Relaxed surfaces of La2TiPd9 (P4/mmm)

Miller indices refer to the conventional cell with roughly a = 4.1 Å, c = 12.4 Å. A slab's termination, or an adsorbate's site, needn't be the most stable one. Unless it was free, the lattice is the bulk crystal's, which may come from another functional.

A (001) slab (4 La, 18 Pd and 2 Ti atoms), relaxed in r2SCAN with the first 8 atoms held:
24
Lattice="5.8113 0 0 0 5.8113 0 0 0 25.774" pbc="T T F"
Pd 1.453 1.453 12.161
Pd 4.359 1.453 12.161
Pd 1.453 4.359 12.161
Pd 4.359 4.359 12.161
Ti 0 0 13.95
Pd 2.906 0 13.95
Pd 0 2.906 13.95
Ti 2.906 2.906 13.95
Pd 1.919 0.987 7.796
Pd 4.825 1.919 7.796
Pd 0.987 3.892 7.796
Pd 3.892 4.825 7.796
La 0 0 9.731
La 2.906 2.906 9.731
Pd 2.906 0 10.186
Pd 0 2.906 10.186
Pd 1.453 1.453 15.734
Pd 4.359 1.453 15.734
Pd 1.453 4.358 15.734
Pd 4.358 4.359 15.734
Pd 2.906 0 17.645
Pd 0 2.906 17.645
La 0 0 18.078
La 2.906 2.906 18.078

A (001) slab with OH added as an adsorbate (1 H, 4 La, 1 O, 18 Pd and 2 Ti atoms), relaxed in r2SCAN with the first 16 atoms held:
26
Lattice="5.8113 0 0 0 5.8113 0 0 0 25.774" pbc="T T F"
Pd 1.919 0.987 6.546
Pd 4.825 1.919 6.546
Pd 0.987 3.892 6.546
Pd 3.892 4.825 6.546
La 0 0 8.481
La 2.906 2.906 8.481
Pd 2.906 0 8.936
Pd 0 2.906 8.936
Pd 1.453 1.453 10.911
Pd 4.359 1.453 10.911
Pd 1.453 4.359 10.911
Pd 4.359 4.359 10.911
Ti 0 0 12.7
Pd 2.906 0 12.7
Pd 0 2.906 12.7
Ti 2.906 2.906 12.7
Pd 1.452 1.465 14.494
Pd 4.365 1.46 14.504
Pd 1.446 4.351 14.477
Pd 4.37 4.358 14.494
Pd 0.114 3.02 16.416
Pd 2.856 5.763 16.351
La 3.026 2.84 16.849
La 5.745 0.122 16.851
O 4.865 1.962 18.28
H 5.242 2.341 19.079

A (001) slab with OH added as an adsorbate (1 H, 4 La, 1 O, 18 Pd and 2 Ti atoms), relaxed in r2SCAN with the first 16 atoms held:
26
Lattice="5.8113 0 0 0 5.8113 0 0 0 25.774" pbc="T T F"
Pd 1.919 0.987 6.546
Pd 4.825 1.919 6.546
Pd 0.987 3.892 6.546
Pd 3.892 4.825 6.546
La 0 0 8.481
La 2.906 2.906 8.481
Pd 2.906 0 8.936
Pd 0 2.906 8.936
Pd 1.453 1.453 10.911
Pd 4.359 1.453 10.911
Pd 1.453 4.359 10.911
Pd 4.359 4.359 10.911
Ti 0 0 12.7
Pd 2.906 0 12.7
Pd 0 2.906 12.7
Ti 2.906 2.906 12.7
Pd 1.453 1.453 14.474
Pd 4.358 1.453 14.474
Pd 1.453 4.358 14.475
Pd 4.358 4.358 14.475
Pd 2.906 0 16.309
Pd 0 2.905 16.309
La 0 -0.001 16.822
La 2.905 2.906 17.197
O 2.899 2.914 19.334
H 2.897 2.929 20.291
